Relaxed structures: F-43m CdSe(110) on F-43m BeTe(100)

6 cells of CdSe(110) on 10 of BeTe(100), with [001] along [02-1]; the film is strained by +3.3% and −2.6% in the plane and −0.9% along its normal. The learned potential PET-MAD placed the film on the substrate, for up to three pairs of terminations. DFT then relaxed up to 6 Å on each side of the interface, with the rest of the substrate held and the rest of the film rigid, and the same atoms of each slab alone.

The interface (70 Be, 66 Cd, 66 Se and 70 Te atoms), relaxed in r2SCAN+rVV10:
272
Lattice="-3.9915 11.9745 0 -11.9745 -3.9915 0 0 0 56" pbc="T T F"
Te -5.982 -0.202 7.34
Te -9.977 0.2 7.343
Te -1.994 0.2 7.343
Te -9.974 3.789 7.34
Te -1.991 3.789 7.34
Te -13.968 4.192 7.343
Te -5.985 4.192 7.343
Te -13.965 7.781 7.34
Te -5.982 7.781 7.34
Te -9.977 8.183 7.343
Be -9.898 -1.996 7.586
Be -13.89 1.995 7.586
Be -5.907 1.995 7.586
Be -9.898 5.987 7.586
Be -5.907 9.978 7.586
Be -11.971 -3.981 8.805
Be -11.971 -0.008 8.808
Be -7.98 0.01 8.805
Be -3.988 -0.008 8.808
Be -11.971 4.002 8.805
Be -7.979 3.984 8.808
Be -3.988 4.002 8.805
Be -11.971 7.975 8.808
Be -7.98 7.993 8.805
Be -3.988 7.975 8.808
Te -11.96 -1.996 10.264
Te -7.998 -1.993 10.254
Te -11.989 1.998 10.254
Te -7.968 1.995 10.264
Te -4.006 1.998 10.254
Te -11.96 5.987 10.264
Te -7.998 5.99 10.254
Te -3.977 5.987 10.264
Te -7.968 9.978 10.264
Te -4.006 9.981 10.254
Be -9.979 -1.996 11.661
Be -5.987 -1.996 11.661
Be -9.979 1.996 11.661
Be -5.987 1.996 11.661
Be -1.996 1.996 11.661
Be -13.97 5.987 11.661
Be -9.979 5.987 11.661
Be -5.987 5.987 11.661
Be -1.996 5.987 11.661
Be -5.987 9.979 11.661
Te -9.979 0 13.072
Te -5.987 0 13.072
Te -1.996 0 13.072
Te -13.97 3.991 13.072
Te -9.979 3.991 13.072
Te -5.987 3.991 13.072
Te -1.996 3.991 13.072
Te -13.97 7.983 13.072
Te -9.979 7.983 13.072
Te -5.987 7.983 13.072
Be -11.975 0 14.483
Be -7.983 0 14.483
Be -3.991 0 14.483
Be 0 0 14.483
Be -11.975 3.991 14.483
Be -7.983 3.991 14.483
Be -3.991 3.991 14.483
Be -11.975 7.983 14.483
Be -7.983 7.983 14.483
Be -3.991 7.983 14.483
Te -11.975 -1.996 15.894
Te -7.983 -1.996 15.894
Te -11.975 1.996 15.894
Te -7.983 1.996 15.894
Te -3.991 1.996 15.894
Te -11.975 5.987 15.894
Te -7.983 5.987 15.894
Te -3.991 5.987 15.894
Te -7.983 9.979 15.894
Te -3.991 9.979 15.894
Be -9.979 -1.996 17.306
Be -5.987 -1.996 17.306
Be -9.979 1.996 17.306
Be -5.987 1.996 17.306
Be -1.996 1.996 17.306
Be -13.97 5.987 17.306
Be -9.979 5.987 17.306
Be -5.987 5.987 17.306
Be -1.996 5.987 17.306
Be -5.987 9.979 17.306
Te -9.979 0 18.717
Te -5.987 0 18.717
Te -1.996 0 18.717
Te -13.97 3.991 18.717
Te -9.979 3.991 18.717
Te -5.987 3.991 18.717
Te -1.996 3.991 18.717
Te -13.97 7.983 18.717
Te -9.979 7.983 18.717
Te -5.987 7.983 18.717
Be -11.961 0.032 20.13
Be -7.991 0.006 20.125
Be -3.995 -0.04 20.112
Be -11.973 4.014 20.127
Be -7.993 4.001 20.119
Be -3.989 4.088 20.096
Be -11.968 7.948 20.131
Be -7.984 7.951 20.126
Be -3.994 7.998 20.122
Be -3.99 11.969 20.12
Te -11.951 -1.983 21.48
Te -7.991 -2.004 21.475
Te -11.928 2.04 21.547
Te -7.968 2.021 21.541
Te -8.024 5.96 21.529
Te -4.006 6.01 21.529
Te -7.991 9.968 21.539
Te -3.998 9.988 21.548
Te -3.969 1.973 21.562
Te -11.988 5.961 21.575
Be -9.964 -2.086 22.878
Be -13.952 1.995 22.884
Be -6.036 5.954 22.921
Be -10.043 9.877 22.895
Be -9.937 2 22.987
Be -6.05 2.071 23.038
Be -1.834 2.08 23.001
Be -9.982 5.972 23.012
Be -13.995 6.074 23.001
Be -5.983 9.963 22.969
Be -3.965 0.624 23.674
Te -9.848 -0.077 24.252
Te -2.024 4.097 24.316
Te -6.285 7.937 24.284
Te -10.075 7.982 24.338
Te -6.046 -0.056 24.388
Te -14.056 3.981 24.363
Te -5.836 4.041 24.435
Te -14.213 8.054 24.42
Te -1.881 0.077 24.479
Te -9.983 3.98 24.588
Be -12.152 7.534 25.314
Be -4.255 8.364 25.256
Be -11.916 0.107 25.352
Be -7.829 3.316 25.381
Cd -9.029 -0.336 27.05
Cd -5.187 0.75 27.103
Se -7.625 1.928 27.089
Se -3.501 2.696 27.103
Cd -1.264 1.475 27.181
Cd -13.74 4.198 27.195
Se -12.303 6.408 27.189
Cd -9.877 5.317 27.262
Se -8.529 7.508 27.338
Se -4.326 9.092 27.286
Se -11.644 -0.229 27.442
Cd -6.04 7.149 27.641
Se -8.025 -1.942 28.986
Se -4.195 -0.794 29.098
Cd -13.426 7.795 29.148
Se -12.014 -3.585 29.229
Se -14.033 2.508 29.189
Cd -3.426 4.156 29.215
Cd -9.576 8.916 29.218
Cd -5.7 10.357 29.302
Cd -11.592 1.618 29.381
Cd -7.537 3.168 29.42
Se -10.09 3.78 29.381
Se -5.86 5.175 29.355
Cd -12.451 -2.016 31.323
Cd -8.431 -0.681 31.296
Cd -4.467 0.654 31.307
Cd -14.574 3.993 31.323
Se -13.14 6.238 31.303
Se -10.947 0.14 31.438
Se -6.97 1.523 31.386
Se -2.96 2.82 31.43
Cd -10.667 5.36 31.41
Cd -6.638 6.657 31.387
Se -9.132 7.497 31.412
Se -5.123 8.825 31.363
Se -12.044 -3.454 33.5
Se -8.053 -2.123 33.5
Se -4.061 -0.793 33.5
Cd -11.538 1.68 33.5
Se -14.04 2.533 33.5
Cd -7.546 3.01 33.5
Se -10.048 3.864 33.5
Cd -3.554 4.341 33.5
Se -6.057 5.194 33.5
Cd -13.533 7.667 33.5
Cd -9.542 8.998 33.5
Cd -5.55 10.328 33.5
Cd -12.535 -1.979 35.642
Cd -8.544 -0.649 35.642
Se -11.046 0.205 35.643
Cd -4.552 0.682 35.642
Se -7.055 1.536 35.643
Se -3.063 2.866 35.643
Cd -14.531 4.008 35.642
Cd -10.54 5.339 35.642
Se -13.042 6.192 35.643
Cd -6.548 6.669 35.642
Se -9.05 7.523 35.643
Se -5.059 8.853 35.643
Se -12.044 -3.454 37.785
Se -8.053 -2.123 37.785
Se -4.061 -0.793 37.785
Cd -11.538 1.68 37.785
Se -14.04 2.533 37.785
Cd -7.546 3.01 37.785
Se -10.048 3.864 37.785
Cd -3.554 4.341 37.785
Se -6.057 5.194 37.785
Cd -13.533 7.667 37.785
Cd -9.542 8.998 37.785
Cd -5.55 10.328 37.785
Cd -12.535 -1.979 39.927
Cd -8.544 -0.649 39.927
Se -11.046 0.205 39.927
Cd -4.552 0.682 39.927
Se -7.055 1.536 39.927
Se -3.063 2.866 39.927
Cd -14.531 4.008 39.927
Cd -10.54 5.339 39.927
Se -13.042 6.192 39.927
Cd -6.548 6.669 39.927
Se -9.05 7.523 39.927
Se -5.059 8.853 39.927
Se -12.044 -3.454 42.069
Se -8.053 -2.123 42.069
Se -4.061 -0.793 42.069
Cd -11.538 1.68 42.069
Se -14.04 2.533 42.069
Cd -7.546 3.01 42.069
Se -10.048 3.864 42.069
Cd -3.554 4.341 42.069
Se -6.057 5.194 42.069
Cd -13.533 7.667 42.069
Cd -9.542 8.998 42.069
Cd -5.55 10.328 42.069
Cd -12.552 -1.934 44.149
Cd -8.561 -0.604 44.149
Cd -4.569 0.727 44.149
Cd -14.548 4.053 44.149
Cd -10.556 5.384 44.149
Cd -6.565 6.714 44.149
Se -11.064 0.251 44.247
Se -7.073 1.581 44.247
Se -3.081 2.912 44.247
Se -13.06 6.238 44.247
Se -9.069 7.568 44.247
Se -5.077 8.899 44.247
Se -12.054 -3.435 46.288
Se -8.062 -2.105 46.288
Se -4.071 -0.774 46.288
Se -14.049 2.552 46.288
Se -10.058 3.883 46.288
Se -6.066 5.213 46.288
Cd -11.547 1.698 46.471
Cd -7.555 3.029 46.471
Cd -3.564 4.359 46.471
Cd -13.543 7.686 46.471
Cd -9.551 9.016 46.471
Cd -5.56 10.347 46.471
Cd -12.687 -1.523 47.906
Cd -8.696 -0.193 47.906
Cd -4.704 1.138 47.906
Cd -14.683 4.464 47.906
Cd -10.692 5.794 47.906
Cd -6.7 7.125 47.906
Se -11.095 0.35 48.664
Se -7.103 1.681 48.664
Se -3.112 3.011 48.664
Se -13.09 6.338 48.664
Se -9.099 7.668 48.664
Se -5.107 8.999 48.664

The strained slab of F-43m CdSe(110) alone (66 Cd and 66 Se atoms), relaxed in r2SCAN+rVV10:
132
Lattice="-3.9915 11.9745 0 -11.9745 -3.9915 0 0 0 35.84" pbc="T T F"
Se -11.083 0.342 7.041
Se -7.091 1.672 7.042
Se -3.1 3.002 7.042
Se -13.078 6.329 7.04
Se -9.087 7.659 7.042
Se -5.095 8.99 7.041
Cd -12.677 -1.532 7.8
Cd -8.685 -0.202 7.8
Cd -4.693 1.129 7.8
Cd -14.672 4.455 7.8
Cd -10.681 5.786 7.801
Cd -6.689 7.116 7.801
Cd -11.53 1.693 9.232
Cd -7.538 3.023 9.233
Cd -3.547 4.354 9.232
Cd -13.525 7.68 9.232
Cd -9.534 9.011 9.232
Cd -5.542 10.341 9.232
Se -12.037 -3.442 9.419
Se -8.046 -2.112 9.419
Se -4.054 -0.782 9.42
Se -14.033 2.545 9.419
Se -10.041 3.875 9.42
Se -6.05 5.206 9.42
Se -11.048 0.245 11.456
Se -7.056 1.576 11.457
Se -3.065 2.906 11.457
Se -13.044 6.233 11.457
Se -9.052 7.563 11.456
Se -5.061 8.894 11.456
Cd -12.535 -1.94 11.557
Cd -8.544 -0.609 11.557
Cd -4.552 0.721 11.557
Cd -14.531 4.048 11.557
Cd -10.54 5.378 11.557
Cd -6.548 6.709 11.557
Se -12.031 -3.46 13.637
Se -8.04 -2.129 13.637
Se -4.048 -0.799 13.637
Cd -11.525 1.674 13.637
Se -14.027 2.527 13.637
Cd -7.533 3.004 13.637
Se -10.035 3.858 13.637
Cd -3.542 4.335 13.637
Se -6.044 5.188 13.637
Cd -13.52 7.661 13.637
Cd -9.529 8.992 13.637
Cd -5.537 10.322 13.637
Cd -12.523 -1.985 15.779
Cd -8.531 -0.655 15.779
Se -11.033 0.199 15.779
Cd -4.539 0.676 15.779
Se -7.042 1.53 15.779
Se -3.05 2.86 15.779
Cd -14.518 4.002 15.779
Cd -10.527 5.333 15.779
Se -13.029 6.186 15.779
Cd -6.535 6.663 15.779
Se -9.037 7.517 15.779
Se -5.046 8.847 15.779
Se -12.031 -3.46 17.921
Se -8.04 -2.129 17.921
Se -4.048 -0.799 17.921
Cd -11.525 1.674 17.921
Se -14.027 2.527 17.921
Cd -7.533 3.004 17.921
Se -10.035 3.858 17.921
Cd -3.542 4.335 17.921
Se -6.044 5.188 17.921
Cd -13.52 7.661 17.921
Cd -9.529 8.992 17.921
Cd -5.537 10.322 17.921
Cd -12.523 -1.985 20.063
Cd -8.531 -0.655 20.063
Se -11.033 0.199 20.063
Cd -4.539 0.676 20.063
Se -7.042 1.53 20.063
Se -3.05 2.86 20.063
Cd -14.518 4.002 20.063
Cd -10.527 5.333 20.063
Se -13.029 6.186 20.063
Cd -6.535 6.663 20.063
Se -9.037 7.517 20.063
Se -5.046 8.847 20.063
Se -12.031 -3.46 22.205
Se -8.04 -2.129 22.205
Se -4.048 -0.799 22.205
Cd -11.525 1.674 22.205
Se -14.027 2.527 22.205
Cd -7.533 3.004 22.205
Se -10.035 3.858 22.205
Cd -3.542 4.335 22.205
Se -6.044 5.188 22.205
Cd -13.52 7.661 22.205
Cd -9.529 8.992 22.205
Cd -5.537 10.322 22.205
Cd -12.539 -1.94 24.285
Cd -8.548 -0.61 24.285
Cd -4.556 0.721 24.285
Cd -14.535 4.047 24.285
Cd -10.544 5.378 24.285
Cd -6.552 6.708 24.285
Se -11.051 0.245 24.383
Se -7.06 1.575 24.383
Se -3.068 2.906 24.383
Se -13.047 6.232 24.383
Se -9.056 7.562 24.383
Se -5.064 8.893 24.383
Se -12.041 -3.441 26.424
Se -8.049 -2.111 26.424
Se -4.058 -0.78 26.424
Se -14.037 2.546 26.424
Se -10.045 3.877 26.424
Se -6.053 5.207 26.424
Cd -11.534 1.692 26.608
Cd -7.543 3.023 26.608
Cd -3.551 4.353 26.608
Cd -13.53 7.68 26.608
Cd -9.538 9.01 26.608
Cd -5.547 10.341 26.608
Cd -12.674 -1.529 28.043
Cd -8.683 -0.199 28.043
Cd -4.691 1.132 28.043
Cd -14.67 4.458 28.043
Cd -10.679 5.788 28.043
Cd -6.687 7.119 28.043
Se -11.082 0.344 28.8
Se -7.09 1.675 28.8
Se -3.099 3.005 28.8
Se -13.078 6.332 28.8
Se -9.086 7.662 28.8
Se -5.094 8.993 28.8

The interface (70 Be, 66 Cd, 66 Se and 70 Te atoms), relaxed in r2SCAN+rVV10:
272
Lattice="-3.9915 11.9745 0 -11.9745 -3.9915 0 0 0 60.48" pbc="T T F"
Te -5.982 -0.008 7.838
Te -9.973 3.984 7.838
Te -1.99 3.984 7.838
Te -13.965 7.976 7.838
Te -5.982 7.976 7.838
Be -12.521 0.002 9.603
Be -7.43 0 9.596
Be -4.538 0.002 9.603
Be -11.422 3.992 9.596
Be -8.529 3.994 9.603
Be -3.439 3.992 9.596
Be -15.413 7.983 9.596
Be -12.521 7.985 9.603
Be -7.43 7.983 9.596
Be -4.538 7.985 9.603
Te -11.975 -1.995 10.849
Te -7.983 1.996 10.849
Te -11.975 5.988 10.849
Te -3.992 5.988 10.849
Te -7.983 9.979 10.849
Te -7.982 -1.992 10.851
Te -11.973 1.999 10.851
Te -3.99 1.999 10.851
Te -7.981 5.991 10.851
Te -3.99 9.982 10.851
Be -9.979 -1.969 12.273
Be -13.97 2.022 12.273
Be -9.979 1.972 12.274
Be -5.987 2.022 12.273
Be -1.996 1.972 12.274
Be -13.97 5.963 12.274
Be -9.979 6.014 12.273
Be -5.987 5.963 12.274
Be -9.979 9.955 12.274
Be -5.987 10.005 12.273
Te -9.979 0 13.676
Te -5.987 0 13.676
Te -1.996 0 13.676
Te -13.97 3.991 13.676
Te -9.979 3.991 13.676
Te -5.987 3.991 13.676
Te -1.996 3.991 13.676
Te -13.97 7.983 13.676
Te -9.979 7.983 13.676
Te -5.987 7.983 13.676
Be -11.975 0 15.087
Be -7.983 0 15.087
Be -3.991 0 15.087
Be 0 0 15.087
Be -11.975 3.991 15.087
Be -7.983 3.991 15.087
Be -3.991 3.991 15.087
Be -11.975 7.983 15.087
Be -7.983 7.983 15.087
Be -3.991 7.983 15.087
Te -11.975 -1.996 16.499
Te -7.983 -1.996 16.499
Te -11.975 1.996 16.499
Te -7.983 1.996 16.499
Te -3.991 1.996 16.499
Te -11.975 5.987 16.499
Te -7.983 5.987 16.499
Te -3.991 5.987 16.499
Te -7.983 9.979 16.499
Te -3.991 9.979 16.499
Be -9.979 -1.996 17.91
Be -5.987 -1.996 17.91
Be -9.979 1.996 17.91
Be -5.987 1.996 17.91
Be -1.996 1.996 17.91
Be -13.97 5.987 17.91
Be -9.979 5.987 17.91
Be -5.987 5.987 17.91
Be -1.996 5.987 17.91
Be -5.987 9.979 17.91
Te -9.979 0 19.321
Te -5.987 0 19.321
Te -1.996 0 19.321
Te -13.97 3.991 19.321
Te -9.979 3.991 19.321
Te -5.987 3.991 19.321
Te -1.996 3.991 19.321
Te -13.97 7.983 19.321
Te -9.979 7.983 19.321
Te -5.987 7.983 19.321
Be -11.975 0 20.732
Be -7.983 0 20.732
Be -3.991 0 20.732
Be 0 0 20.732
Be -11.975 3.991 20.732
Be -7.983 3.991 20.732
Be -3.991 3.991 20.732
Be -11.975 7.983 20.732
Be -7.983 7.983 20.732
Be -3.991 7.983 20.732
Te -7.979 -1.999 22.127
Te -11.969 1.994 22.116
Te -7.974 1.995 22.144
Te -3.982 1.994 22.129
Te -11.97 5.989 22.147
Te -7.989 5.987 22.125
Te -4.003 5.986 22.141
Te -7.984 9.98 22.143
Te -4.004 9.985 22.126
Te -11.978 -1.997 22.152
Be -9.951 -1.991 23.535
Be -13.948 1.98 23.509
Be -9.996 1.997 23.528
Be -5.951 1.992 23.537
Be -14 5.999 23.52
Be -6.024 5.996 23.541
Be -9.996 9.957 23.539
Be -5.976 10.005 23.546
Be -2.02 1.994 23.559
Be -9.95 5.975 23.551
Te -13.986 3.98 24.901
Te -9.957 0.012 24.956
Te -5.956 -0.024 24.951
Te -1.994 0.007 25.022
Te -9.972 3.973 24.979
Te -5.985 3.996 24.956
Te -1.98 3.998 24.969
Te -13.98 7.991 24.96
Te -9.984 7.962 24.989
Te -6.028 8.014 24.963
Be -11.943 -0.512 26.229
Be -7.942 0.504 26.206
Be -7.961 3.421 26.233
Be -12.012 4.486 26.172
Be -3.988 4.56 26.199
Be -12.001 7.422 26.219
Be -4.009 7.491 26.155
Be -11.952 -3.426 26.265
Be -3.998 -0.519 26.296
Be -8.006 8.499 26.288
Te -12.131 5.925 27.923
Te -4.01 6.053 27.905
Te -11.902 -1.946 27.995
Te -7.828 1.946 27.955
Te -8.138 9.973 28.041
Se -8.12 -1.065 30.806
Se -2.17 0.81 30.837
Se -4.72 8.771 30.81
Se -9.526 2.968 30.96
Se -3.393 4.719 31.05
Se -10.699 6.97 31.007
Cd -6.691 10.321 31.381
Cd -10.004 0.518 31.576
Cd -5.277 6.379 31.597
Cd -12.663 8.525 31.598
Cd -4.058 2.321 31.692
Cd -11.381 4.592 31.694
Cd -6.779 -0.7 33.034
Cd -0.806 1.271 33.025
Cd -8.13 3.367 33.134
Cd -3.482 9.292 33.062
Se -11.845 -0.232 33.24
Cd -2.029 5.273 33.198
Cd -9.366 7.38 33.208
Se -14.559 7.8 33.206
Se -8.519 9.873 33.187
Se -5.984 1.811 33.309
Se -13.26 3.825 33.283
Se -7.205 5.843 33.251
Se -8.173 -1.193 35.286
Se -2.202 0.861 35.289
Se -9.548 2.808 35.334
Se -3.557 4.829 35.344
Se -10.874 6.818 35.335
Se -4.886 8.85 35.303
Cd -10.365 0.284 35.389
Cd -4.401 2.324 35.393
Cd -11.718 4.311 35.394
Cd -5.725 6.344 35.397
Cd -13.076 8.297 35.366
Cd -7.078 10.344 35.37
Cd -6.76 -0.68 37.483
Se -11.894 -0.173 37.483
Cd -0.772 1.316 37.483
Se -5.906 1.822 37.483
Cd -8.09 3.311 37.483
Se -13.224 3.818 37.483
Cd -2.103 5.307 37.483
Se -7.237 5.814 37.483
Cd -9.421 7.303 37.483
Se -14.555 7.81 37.483
Cd -3.433 9.299 37.483
Se -8.567 9.805 37.483
Se -8.235 -1.171 39.625
Cd -10.419 0.318 39.625
Se -2.247 0.824 39.625
Cd -4.431 2.314 39.625
Se -9.565 2.82 39.625
Cd -11.749 4.309 39.625
Se -3.578 4.816 39.625
Cd -5.762 6.305 39.625
Se -10.896 6.812 39.625
Cd -13.08 8.301 39.625
Se -4.908 8.807 39.625
Cd -7.092 10.297 39.625
Cd -6.76 -0.68 41.767
Se -11.894 -0.173 41.767
Cd -0.772 1.316 41.767
Se -5.906 1.822 41.767
Cd -8.09 3.311 41.767
Se -13.224 3.818 41.767
Cd -2.103 5.307 41.767
Se -7.237 5.814 41.767
Cd -9.421 7.303 41.767
Se -14.555 7.81 41.767
Cd -3.433 9.299 41.767
Se -8.567 9.805 41.767
Se -8.235 -1.171 43.91
Cd -10.419 0.318 43.909
Se -2.247 0.824 43.91
Cd -4.431 2.314 43.909
Se -9.565 2.82 43.91
Cd -11.749 4.309 43.909
Se -3.578 4.816 43.91
Cd -5.762 6.305 43.909
Se -10.896 6.812 43.91
Cd -13.08 8.301 43.909
Se -4.908 8.807 43.91
Cd -7.092 10.297 43.909
Cd -6.76 -0.68 46.051
Se -11.894 -0.173 46.052
Cd -0.772 1.316 46.051
Se -5.906 1.822 46.052
Cd -8.09 3.311 46.051
Se -13.224 3.818 46.052
Cd -2.103 5.307 46.051
Se -7.237 5.814 46.052
Cd -9.421 7.303 46.051
Se -14.555 7.81 46.052
Cd -3.433 9.299 46.051
Se -8.567 9.805 46.052
Cd -10.374 0.335 48.132
Cd -4.387 2.331 48.132
Cd -11.704 4.326 48.132
Cd -5.717 6.322 48.132
Cd -13.035 8.318 48.132
Cd -7.048 10.314 48.132
Se -8.189 -1.153 48.23
Se -2.202 0.843 48.23
Se -9.52 2.838 48.23
Se -3.532 4.834 48.23
Se -10.85 6.83 48.23
Se -4.863 8.826 48.23
Se -11.875 -0.164 50.27
Se -5.887 1.832 50.27
Se -13.205 3.828 50.27
Se -7.218 5.823 50.27
Se -14.536 7.819 50.27
Se -8.548 9.815 50.27
Cd -6.741 -0.671 50.454
Cd -0.754 1.325 50.454
Cd -8.072 3.321 50.454
Cd -2.085 5.317 50.454
Cd -9.402 7.312 50.454
Cd -3.415 9.308 50.454
Cd -9.963 0.47 51.889
Cd -3.976 2.466 51.889
Cd -11.294 4.461 51.889
Cd -5.306 6.457 51.889
Cd -12.624 8.453 51.889
Cd -6.637 10.449 51.889
Se -8.089 -1.123 52.647
Se -2.102 0.873 52.647
Se -9.42 2.869 52.647
Se -3.432 4.864 52.647
Se -10.75 6.86 52.647
Se -4.763 8.856 52.647
